Relaxed point defects in Al5Mo7N14 (Cmcm)

Each is one defect in a periodic cell, named by the atoms that it adds and removes. Nearby atoms may have rearranged, and its site needn't be the most stable one. Unless it was free, the lattice is the bulk crystal's, which may come from another functional.

One N vacancy (Al20Mo28N55), relaxed in r2SCAN:
103
Lattice="0 -9.8473 0 9.9664 -2.4618 0 0 4.9236 10.1577" pbc="T T T"
Al 8.45 -9.904 0.039
Al 5.67 -9.843 0.023
Al 4.312 -7.388 0.021
Al 0.05 -4.914 0.035
Al 5.674 -4.929 0.02
Al 8.447 -4.933 0.02
Al 1.513 -2.454 0.012
Al 4.298 -2.464 0.01
Al 0.001 -0.003 0.011
N 0.012 -8.233 1.115
N 9.964 -5.736 1.132
N 7.101 -10.603 1.22
N 5.619 -8.265 1.208
N 2.843 -8.112 1.225
N 1.388 -5.762 1.173
N 4.369 -5.802 1.236
N 7.122 -5.664 1.206
N 5.605 -3.335 1.224
N 8.605 -3.308 1.224
N 2.836 -3.193 1.23
N 4.342 -0.875 1.228
N 1.357 -0.846 1.222
Mo 9.933 -9.018 2.426
Mo 4.22 -9.049 2.544
Mo 5.773 -6.61 2.549
Mo 2.846 -6.511 2.537
Mo 1.42 -4.123 2.538
Mo 4.226 -4.127 2.541
Mo 7.107 -4.054 2.546
Mo 9.964 -4.12 2.547
Mo 5.722 -1.671 2.549
Mo 2.845 -1.589 2.543
Mo 8.497 -1.639 2.546
Mo 1.437 0.818 2.538
Mo 7.11 -9.015 2.554
Mo 8.519 -6.538 2.562
N 8.608 -8.23 3.819
N 2.828 -8.111 3.846
N 1.338 -5.765 3.834
N 4.351 -5.795 3.844
N 2.839 -3.197 3.849
N 5.584 -8.252 3.882
N 7.093 -5.634 3.892
N 5.601 -3.332 3.859
N 8.597 -3.305 3.862
N 4.334 -0.872 3.86
N 1.356 -0.843 3.859
N 7.105 -0.755 3.876
N 9.951 -0.845 3.945
N 0.018 -3.268 3.972
Al 1.489 -7.369 5.042
Al 9.951 -7.387 5.04
Al 8.454 0.018 5.04
Al 4.29 -7.38 5.065
Al 5.663 -4.927 5.067
Al 8.442 -4.922 5.066
Al 1.51 -2.468 5.067
Al 4.296 -2.459 5.074
Al 9.955 -2.454 5.07
Al 5.665 0.009 5.062
N 9.96 -8.996 6.23
N 9.964 -4.071 6.242
N 2.836 -6.65 6.3
N 5.609 -6.509 6.313
N 8.606 -6.531 6.305
N 7.127 -4.182 6.324
N 1.359 -4.07 6.303
N 4.357 -4.051 6.307
N 2.842 -1.728 6.303
N 5.611 -1.588 6.309
N 8.604 -1.606 6.314
N 7.129 0.737 6.307
N 1.354 0.863 6.3
N 4.35 0.873 6.31
Mo 8.52 -8.19 7.619
Mo 7.113 -5.785 7.625
Mo 1.442 -5.725 7.611
Mo 4.227 -5.717 7.62
Mo 2.854 -3.328 7.617
Mo 5.738 -3.257 7.626
Mo 8.524 -3.266 7.632
Mo 0.002 -3.249 7.618
Mo 7.115 -0.863 7.62
Mo 1.446 -0.802 7.616
Mo 4.229 -0.795 7.62
Mo 9.963 -0.787 7.62
Mo 2.849 1.599 7.615
Mo 5.735 1.668 7.618
N 5.607 -6.511 8.932
N 8.608 -6.533 8.934
N 1.36 -4.071 8.928
N 4.352 -4.051 8.93
N 2.847 -1.728 8.925
N 5.613 -1.588 8.929
N 7.125 0.738 8.926
N 1.361 0.859 8.931
N 4.353 0.874 8.932
N 2.838 3.199 8.927
N 7.136 -4.19 8.952
N 0 -1.611 9.016
N 8.613 -1.614 8.952
N 0.001 3.312 9.001
Al 1.524 -2.46 10.156
